Relaxed surfaces of PbHf2Ge9O24 (P-31m)

Miller indices refer to the conventional cell with roughly a = 4.9 Å, c = 17.7 Å. A slab's termination, or an adsorbate's site, needn't be the most stable one. Unless it was free, the lattice is the bulk crystal's, which may come from another functional.

A (0001) slab (18 Ge, 4 Hf, 48 O and 2 Pb atoms), relaxed in r2SCAN:
72
Lattice="4.8599 0 0 0 8.4176 0 0 0 32.8332" pbc="T T F"
O 4.01 1.433 8.415
O 1.531 2.647 8.445
O 4.135 4.209 8.397
O 1.531 5.771 8.445
O 4.01 6.985 8.415
O 1.708 0 8.459
Ge 0.021 0 9.078
Ge 0.015 2.911 9.304
Ge 0.015 5.506 9.304
Ge 2.426 1.509 9.415
Ge 2.426 6.909 9.415
O 3.318 0 10.409
O 0.774 1.29 10.463
O 3.301 2.719 10.531
O 3.301 5.698 10.531
O 0.774 7.127 10.463
O 0.742 4.209 10.566
Hf 2.447 4.209 11.684
Hf 0.001 0 11.974
O 1.737 0 13.045
O 1.572 2.711 13.029
O 1.572 5.707 13.029
O 3.996 1.485 13.069
O 4.128 4.209 13.058
O 3.996 6.933 13.069
Ge 2.422 1.427 14.107
Ge 0.009 2.828 14.07
Ge 0.009 5.59 14.07
Ge 2.422 6.991 14.107
O 3.077 0 15.131
O 0.874 1.534 15.127
O 3.326 2.678 15.14
O 0.675 4.209 15.132
O 3.326 5.739 15.14
O 0.874 6.883 15.127
Pb 4.847 0 16.417
Pb 2.442 4.209 16.416
O 1.755 0 17.701
O 3.964 1.53 17.694
O 1.556 2.675 17.706
O 4.213 4.209 17.703
O 1.556 5.743 17.706
O 3.964 6.887 17.694
Ge 0.008 2.782 18.726
Ge 0.008 5.636 18.726
Ge 2.421 1.381 18.763
Ge 2.421 7.037 18.763
O 3.162 0 19.775
O 0.858 1.498 19.804
O 3.294 2.724 19.764
O 0.693 4.209 19.788
O 3.294 5.694 19.764
O 0.858 6.92 19.804
Hf 2.429 4.209 20.859
Hf 4.843 0 21.149
O 1.688 0 22.268
O 3.989 1.49 22.303
O 3.989 6.928 22.303
O 1.656 2.918 22.37
O 3.972 4.209 22.424
O 1.656 5.499 22.37
Ge 0.004 2.7 23.419
Ge 0.004 5.718 23.419
Ge 2.415 1.297 23.53
Ge 2.415 7.12 23.53
Ge 2.409 4.209 23.755
O 3.155 0 24.436
O 0.899 1.562 24.388
O 3.28 2.776 24.419
O 0.722 4.209 24.375
O 3.28 5.642 24.419
O 0.899 6.856 24.388

A (0001) slab (9 Ge, 2 Hf, 24 O and 1 Pb atoms), relaxed in r2SCAN with the first 18 atoms held:
36
Lattice="4.8599 0 0 -2.43 4.2088 0 0 0 31.5546" pbc="T T F"
Hf 0 0 12.099
O 1.733 0 13.317
O -0.866 1.501 13.317
O 1.563 2.708 13.317
Ge 2.43 1.403 14.359
Ge 0 2.806 14.359
O 3.241 0 15.355
O 0.809 1.402 15.355
O -1.621 2.807 15.355
Ge 0 0 16.417
O 1.619 0 17.478
O -0.809 1.402 17.478
O 1.621 2.807 17.478
Ge 2.43 1.403 18.474
Ge 0 2.806 18.474
O 3.127 0 19.516
O 0.866 1.501 19.516
O -1.563 2.708 19.516
Pb 0 0 7.515
O 1.836 0 8.745
O -0.918 1.59 8.745
O 1.512 2.619 8.745
Ge 2.43 1.403 9.816
Ge 0 2.806 9.816
O 3.18 0 10.841
O 0.84 1.455 10.841
O -1.59 2.754 10.841
Hf 0 0 20.772
O 1.679 0 21.982
O -0.84 1.454 21.982
O 1.59 2.755 21.982
Ge 2.43 1.403 23.075
Ge 0 2.806 23.075
O 3.068 0 24.085
O 0.896 1.552 24.085
O -1.534 2.657 24.085

A (10-14) slab (36 Ge, 8 Hf, 96 O and 4 Pb atoms), relaxed in r2SCAN:
144
Lattice="4.8599 0 0 0 24.5245 0 0 0 26.8061" pbc="T T F"
O 3.906 6.073 7.618
O 1.492 12.333 7.554
O 3.908 18.665 7.614
O 0.836 15.034 7.746
O 1.425 0.225 7.825
O 3.279 8.669 7.92
O 3.293 21.244 8.006
O 0.943 2.815 8.148
Ge 0.274 13.399 8.286
O 1.594 17.917 8.337
Ge 2.628 7.07 8.366
O 4.057 11.422 8.399
Ge 2.603 19.63 8.367
O 1.659 5.221 8.521
Ge 0.165 1.257 8.58
O 4.014 24.023 8.557
O 0.937 7.611 8.735
O 3.44 13.844 8.663
Hf 4.751 9.571 8.832
Pb 2.404 15.907 8.779
O 0.933 20.237 8.823
O 3.308 1.846 8.929
Ge 2.516 12.129 9.048
Hf 4.748 22.129 8.953
Ge 2.309 3.54 9.051
Ge 0.041 5.901 9.103
Ge 0.043 18.507 9.106
Ge 2.459 0.095 9.289
O 4.228 16.762 9.535
O 4.003 4.273 9.621
O 1.72 10.478 9.565
O 1.759 22.945 9.735
O 1.031 13.14 9.901
O 3.358 6.857 10.022
O 3.361 19.333 10.019
O 0.843 0.884 10.236
O 1.59 3.359 10.718
O 4.009 9.487 10.679
O 1.544 15.739 10.745
O 4.005 21.962 10.799
O 0.718 5.806 10.917
O 3.149 12.033 10.877
O 0.775 18.296 10.904
O 3.256 24.469 11.1
Ge 4.819 4.141 11.341
Ge 2.414 10.347 11.287
Ge 0.007 16.618 11.322
O 3.966 14.963 11.519
Ge 2.417 22.818 11.458
O 4.017 2.444 11.647
O 1.561 8.644 11.578
O 1.57 21.127 11.644
Hf 2.399 6.728 11.834
Pb 0.001 12.974 11.832
Ge 4.843 0.709 11.898
Hf 2.42 19.21 11.853
O 3.276 4.823 12.127
O 0.886 10.987 12.117
O 3.295 17.298 12.072
O 0.804 23.5 12.167
Ge 2.412 3.171 12.39
Ge 0 9.347 12.374
Ge 2.44 15.629 12.38
Ge 0.014 21.819 12.465
O 1.612 1.482 12.675
O 4.116 7.633 12.708
O 1.786 13.894 12.703
O 4.176 20.086 12.708
O 3.308 10.216 12.937
O 0.839 4.007 13.004
O 0.855 16.434 13.011
O 3.247 22.535 13.143
O 4.043 0.511 13.663
O 1.575 6.612 13.795
O 1.591 19.039 13.802
O 3.981 12.83 13.869
O 3.114 2.96 14.098
O 0.644 9.152 14.104
O 3.174 15.413 14.098
O 0.818 21.564 14.131
Ge 2.416 1.228 14.341
Ge 4.85 7.417 14.426
Ge 2.43 13.699 14.432
Ge 0.018 19.875 14.416
O 1.626 24.07 14.639
O 3.995 5.748 14.734
O 1.544 12.059 14.69
O 4.014 18.223 14.679
Ge 2.447 22.337 14.908
Hf 0.01 3.836 14.953
Pb 2.429 10.072 14.974
Hf 0.031 16.318 14.972
O 0.86 1.919 15.162
O 0.869 14.402 15.228
O 3.273 20.602 15.159
Ge 0.013 0.228 15.348
O 3.324 8.083 15.287
Ge 2.422 6.428 15.484
Ge 0.016 12.699 15.519
Ge 2.47 18.905 15.465
O 4.034 23.102 15.706
O 1.655 4.75 15.902
O 4.141 11.013 15.929
O 1.712 17.24 15.889
O 3.285 1.084 16.007
O 0.886 7.307 16.061
O 3.28 13.559 16.127
O 0.84 19.687 16.088
O 1.587 22.162 16.57
O 3.929 3.713 16.787
O 3.932 16.189 16.784
O 1.399 9.906 16.905
O 0.671 0.101 17.071
O 0.71 12.568 17.241
O 3.287 18.773 17.186
O 3.062 6.284 17.271
Ge 4.831 22.951 17.517
Ge 2.387 4.539 17.7
Ge 2.389 17.145 17.704
Ge 4.774 10.917 17.758
Ge 0.121 19.506 17.755
Hf 2.541 0.917 17.853
O 3.981 21.2 17.877
O 1.497 2.809 17.983
Pb 0.026 7.139 18.027
Hf 2.539 13.475 17.974
O 3.85 9.202 18.143
O 1.493 15.435 18.071
Ge 2.265 21.789 18.226
O 3.276 23.548 18.249
O 0.771 17.825 18.285
Ge 4.687 3.416 18.439
O 3.233 11.624 18.407
Ge 4.662 15.976 18.44
O 0.836 5.129 18.469
Ge 2.156 9.647 18.52
O 1.487 20.231 18.658
O 3.997 1.802 18.8
O 4.011 14.377 18.886
O 1.005 22.821 18.981
O 1.594 8.012 19.06
O 3.382 4.381 19.192
O 3.384 16.973 19.188
O 0.938 10.713 19.252

A (11-20) slab (45 Ge, 10 Hf, 120 O and 5 Pb atoms), relaxed in r2SCAN:
180
Lattice="8.4176 0 0 0 17.8332 0 0 0 26.4953" pbc="T T F"
O 5.612 0.898 7.235
O 2.461 1.261 7.328
O 8.268 1.733 7.369
O 5.596 5.453 7.439
O 8.331 6.293 7.438
O 8.389 14.758 7.388
O 5.234 9.646 7.535
O 8.146 10.368 7.511
O 5.678 14.329 7.546
O 2.575 5.822 7.576
O 2.43 10.029 7.553
O 2.689 14.401 7.566
Ge 6.74 1.87 8.179
Pb 3.992 0.172 8.335
Ge 6.804 6.379 8.283
Ge 6.628 10.423 8.345
Ge 6.958 15.289 8.319
Ge 1.313 2.213 8.356
Hf 4.005 4.8 8.426
Hf 4.163 13.434 8.423
Ge 1.372 15.313 8.358
Ge 1.322 6.776 8.46
Ge 3.76 9.315 8.487
Ge 1.184 10.957 8.506
O 0.023 16.577 8.925
O 5.715 3.147 8.98
O 2.843 3.218 9.088
O 0.296 3.529 9.092
O 5.838 7.65 9.11
O 2.888 7.867 9.12
O 5.721 11.839 9.067
O 0.205 12.301 9.133
O 2.657 16.528 9.12
O 5.767 16.501 9.103
O 2.778 11.988 9.182
O 0.178 7.975 9.254
O 6.931 1.185 9.845
O 1.552 1.234 9.891
O 6.996 5.629 9.942
O 1.589 5.834 10.01
O 6.984 9.921 10.048
O 1.494 14.539 10.022
O 6.979 14.47 9.981
O 4.261 5.823 10.114
O 4.173 10.006 10.102
O 1.407 10.062 10.095
O 4.237 14.513 10.083
O 4.255 1.232 10.164
Ge 2.87 2.309 10.744
Ge 5.692 2.312 10.709
Pb 0.056 17.751 10.744
Hf 0.102 4.502 10.772
Ge 2.901 6.9 10.836
Ge 5.762 6.857 10.761
Ge 0.106 8.87 10.832
Ge 5.658 11.031 10.82
Ge 2.839 11.116 10.826
Hf 0.03 13.243 10.833
Ge 2.842 15.561 10.804
Ge 5.678 15.585 10.761
O 4.3 3.364 11.432
O 4.26 16.607 11.377
O 4.292 12.111 11.476
O 1.593 3.319 11.633
O 7.006 3.293 11.586
O 7.114 7.828 11.619
O 4.322 7.865 11.574
O 1.528 7.88 11.657
O 6.952 12.037 11.66
O 1.581 12.104 11.715
O 1.627 16.61 11.707
O 6.913 16.595 11.69
O 2.759 1.266 12.313
O 5.793 1.269 12.298
O 5.785 5.805 12.339
O 2.808 5.809 12.359
O 0.06 9.997 12.408
O 2.886 10.036 12.427
O 5.66 10.011 12.428
O 2.826 14.541 12.399
O 5.727 14.543 12.386
O 0.06 1.241 12.52
O 0.077 5.813 12.553
O 0.064 14.556 12.553
Pb 4.279 0.008 13.226
Ge 1.47 2.279 13.194
Ge 7.069 2.284 13.193
Hf 4.287 4.55 13.178
Ge 1.471 6.841 13.221
Ge 7.088 6.847 13.222
Ge 4.273 8.924 13.226
Ge 1.471 11.008 13.232
Ge 7.088 11.002 13.23
Hf 4.287 13.299 13.275
Ge 1.47 15.569 13.258
Ge 7.069 15.565 13.259
O 0.064 3.293 13.899
O 0.077 12.036 13.899
O 0.06 16.608 13.932
O 2.886 7.812 14.026
O 5.66 7.838 14.024
O 0.06 7.852 14.044
O 2.826 3.308 14.054
O 5.727 3.306 14.067
O 2.808 12.04 14.094
O 5.785 12.044 14.114
O 2.759 16.583 14.14
O 5.793 16.58 14.154
O 1.627 1.239 14.745
O 1.581 5.745 14.738
O 6.913 1.254 14.762
O 6.952 5.812 14.793
O 1.528 9.969 14.795
O 7.114 10.021 14.834
O 1.593 14.53 14.819
O 4.322 9.984 14.879
O 7.006 14.556 14.866
O 4.292 5.738 14.976
O 4.3 14.485 15.021
O 4.26 1.242 15.075
Ge 2.842 2.288 15.649
Hf 0.03 4.606 15.619
Ge 2.839 6.733 15.626
Ge 5.658 6.818 15.632
Ge 0.106 8.979 15.621
Ge 2.901 10.948 15.616
Pb 0.056 0.098 15.708
Ge 5.678 2.264 15.691
Ge 5.762 10.992 15.691
Hf 0.102 13.347 15.681
Ge 2.87 15.54 15.708
Ge 5.692 15.537 15.743
O 4.261 12.026 16.338
O 4.255 16.617 16.288
O 1.494 3.31 16.43
O 4.237 3.336 16.37
O 1.407 7.787 16.357
O 4.173 7.843 16.35
O 6.984 7.928 16.404
O 1.589 12.015 16.442
O 6.979 3.378 16.471
O 6.996 12.22 16.51
O 1.552 16.615 16.561
O 6.931 16.664 16.608
O 0.178 9.874 17.198
O 2.657 1.321 17.332
O 5.767 1.348 17.349
O 0.205 5.548 17.319
O 2.778 5.861 17.27
O 2.888 9.982 17.333
O 5.838 10.199 17.342
O 5.721 6.009 17.385
O 0.296 14.32 17.36
O 2.843 14.631 17.365
O 0.023 1.272 17.528
O 5.715 14.702 17.472
Ge 1.184 6.892 17.947
Hf 4.163 4.415 18.029
Ge 3.76 8.534 17.965
Ge 1.322 11.073 17.992
Hf 4.005 13.049 18.027
Ge 1.372 2.536 18.094
Ge 6.958 2.56 18.134
Ge 6.628 7.426 18.107
Ge 1.313 15.635 18.097
Pb 3.992 17.677 18.117
Ge 6.804 11.47 18.169
Ge 6.74 15.979 18.273
O 2.689 3.448 18.886
O 5.678 3.52 18.907
O 8.146 7.481 18.941
O 2.43 7.82 18.899
O 5.234 8.203 18.918
O 2.575 12.027 18.877
O 8.331 11.555 19.014
O 5.596 12.396 19.014
O 8.389 3.091 19.064
O 8.268 16.116 19.084
O 2.461 16.588 19.125
O 5.612 16.951 19.217

A (10-14) slab (54 Ge, 12 Hf, 144 O and 6 Pb atoms), relaxed in r2SCAN with the first 72 atoms held:
216
Lattice="4.8599 0 0 0 24.5245 0 0 0 32.927" pbc="T T F"
O 4.051 0.515 13.621
O 1.582 6.632 13.699
O 3.972 12.842 13.869
O 1.563 19.056 13.897
O 3.127 2.959 14.001
O 0.654 9.149 14.056
O 3.165 15.406 14.175
O 0.811 21.569 14.205
Ge 2.43 1.238 14.305
Ge 0 7.426 14.358
Ge 2.43 13.694 14.488
Ge 0 19.882 14.541
O 4.012 5.758 14.624
O 1.621 24.075 14.643
O 1.542 12.064 14.693
Hf 0 3.845 14.837
O 3.993 18.228 14.775
Pb 2.43 10.078 14.933
Ge 2.43 22.341 14.933
Hf 0 16.311 15.03
O 0.866 1.929 15.092
O 3.318 8.093 15.174
O 0.848 14.399 15.243
O 3.239 20.606 15.224
Ge 0 0.275 15.325
Ge 2.43 6.463 15.378
Ge 0 12.731 15.508
Ge 2.43 18.918 15.561
O 1.695 4.75 15.691
O 4.049 23.113 15.662
O 4.205 11.008 15.811
O 1.733 17.197 15.866
O 3.296 1.1 15.97
O 0.888 7.315 15.998
O 3.278 13.525 16.168
O 0.809 19.642 16.246
O 1.621 22.15 16.681
O 4.012 3.742 16.759
O 1.542 9.953 16.929
O 3.993 16.167 16.957
O 0.697 0.07 17.061
O 3.084 6.259 17.116
O 0.735 12.517 17.236
O 3.241 18.679 17.265
Ge 2.43 4.536 17.419
Ge 0 22.874 17.366
Ge 0 10.805 17.549
Ge 2.43 16.992 17.602
O 1.582 2.869 17.684
O 4.051 21.186 17.703
O 3.972 9.174 17.753
O 1.563 15.338 17.835
Hf 2.43 0.956 17.898
Pb 0 7.189 17.994
Ge 0 19.451 17.994
Hf 2.43 13.422 18.09
O 0.888 5.204 18.234
O 3.296 23.564 18.152
O 3.278 11.509 18.303
O 0.809 17.717 18.284
Ge 0 3.573 18.439
Ge 2.43 21.911 18.386
Ge 2.43 9.842 18.569
Ge 0 16.029 18.622
O 1.619 20.223 18.723
O 4.125 1.861 18.752
O 1.775 8.119 18.871
O 4.163 14.308 18.926
O 0.866 22.736 19.03
O 3.318 4.426 19.058
O 0.848 10.636 19.228
O 3.239 16.753 19.306
O 3.91 6.096 7.54
O 1.498 12.374 7.555
O 3.891 18.638 7.693
O 1.418 0.174 7.813
O 0.832 15.064 7.787
O 3.3 8.704 7.867
O 0.939 2.775 8.086
O 3.273 21.211 8.053
Ge 2.647 7.101 8.297
Ge 0.272 13.421 8.302
O 1.661 5.203 8.44
O 4.066 11.458 8.384
O 1.574 17.912 8.411
Ge 2.583 19.606 8.438
Ge 0.16 1.223 8.547
O 4.006 23.988 8.555
O 0.953 7.618 8.66
O 3.44 13.87 8.69
Hf 4.767 9.601 8.79
Pb 2.394 15.915 8.843
O 3.305 1.818 8.885
O 0.912 20.223 8.891
Ge 2.305 3.523 8.973
Ge 0.054 5.897 9.019
Ge 2.524 12.159 9.045
Hf 4.73 22.101 8.992
Ge 0.025 18.502 9.187
Ge 2.45 0.062 9.28
O 4.003 4.268 9.534
O 1.731 10.5 9.534
O 4.215 16.761 9.616
O 1.751 22.914 9.753
O 3.373 6.866 9.946
O 1.031 13.158 9.915
O 3.337 19.321 10.097
O 0.842 0.858 10.208
O 1.585 3.342 10.64
O 4.02 9.507 10.631
O 0.725 5.8 10.835
O 1.535 15.749 10.814
O 3.993 21.933 10.843
O 3.156 12.048 10.867
O 0.761 18.297 10.987
O 3.254 24.446 11.089
Ge 4.816 4.135 11.254
Ge 2.423 10.36 11.255
Ge 4.857 16.621 11.397
O 1.571 8.656 11.52
Ge 2.408 22.801 11.479
O 4.018 2.434 11.573
O 3.959 14.97 11.585
O 1.557 21.112 11.705
Hf 2.41 6.731 11.755
Pb 0.005 12.983 11.849
Ge 4.843 0.695 11.871
Hf 2.413 19.205 11.945
O 3.273 4.816 12.038
O 0.894 10.993 12.093
O 3.284 17.295 12.159
O 0.797 23.482 12.18
Ge 2.412 3.154 12.302
Ge 0.009 9.352 12.322
Ge 2.428 15.628 12.446
Ge 0.003 21.8 12.516
O 1.615 1.471 12.629
O 4.129 7.642 12.631
O 1.782 13.901 12.749
O 4.165 20.082 12.804
O 0.842 4.001 12.917
O 3.318 10.22 12.9
O 0.841 16.435 13.092
O 3.235 22.53 13.175
O 1.588 0.832 19.835
O 4.055 19.262 19.753
O 3.972 7.047 20.027
O 1.588 13.267 20.01
O 3.124 21.71 20.123
O 0.648 3.366 20.178
O 3.161 9.626 20.296
O 0.815 15.797 20.298
Ge 2.427 19.992 20.411
Ge 0.002 1.64 20.481
Ge 2.421 7.916 20.605
Ge 0.018 14.114 20.625
O 1.633 18.31 20.747
O 1.536 6.274 20.834
O 4.006 24.497 20.768
O 4.017 12.451 20.889
Hf 0.017 22.587 20.982
Pb 2.425 4.284 21.078
Ge 2.447 16.573 21.056
Hf 0.02 10.536 21.172
O 0.873 20.68 21.222
O 3.331 2.297 21.342
O 0.859 8.612 21.407
O 3.272 14.834 21.354
Ge 0.022 18.991 21.448
Ge 2.433 0.646 21.53
Ge 0.007 6.908 21.672
Ge 2.473 13.132 21.673
O 4.036 17.346 21.838
O 1.669 23.495 21.94
O 0.895 1.519 22.113
O 4.134 5.22 22.06
O 1.705 11.468 22.092
O 3.297 19.859 22.084
O 3.27 7.76 22.296
O 0.845 13.925 22.287
O 1.588 16.41 22.719
O 3.953 22.471 22.83
O 1.399 4.11 23.012
O 3.917 10.402 22.981
O 0.679 18.878 23.174
O 3.075 0.507 23.311
O 0.699 6.768 23.393
O 3.287 13 23.393
Ge 4.84 17.206 23.647
Ge 2.405 23.29 23.74
Ge 4.766 5.109 23.882
Ge 2.376 11.37 23.908
Hf 2.559 19.691 23.935
Ge 0.125 13.744 23.954
O 3.985 15.449 24.042
O 1.518 21.57 24.036
Pb 0.036 1.353 24.084
Hf 2.523 7.667 24.137
O 3.85 3.398 24.237
O 1.477 9.65 24.267
Ge 2.27 16.045 24.38
O 3.284 17.804 24.372
O 3.224 5.81 24.543
O 0.768 12.065 24.487
Ge 4.707 22.186 24.489
O 0.856 23.88 24.516
Ge 2.158 3.847 24.625
Ge 4.643 10.166 24.631
O 1.491 14.493 24.841
O 4.016 20.581 24.874
O 1.598 2.203 25.14
O 3.99 8.564 25.06
O 1.012 17.093 25.114
O 3.399 23.154 25.234
O 0.931 4.894 25.372
O 3.38 11.171 25.387
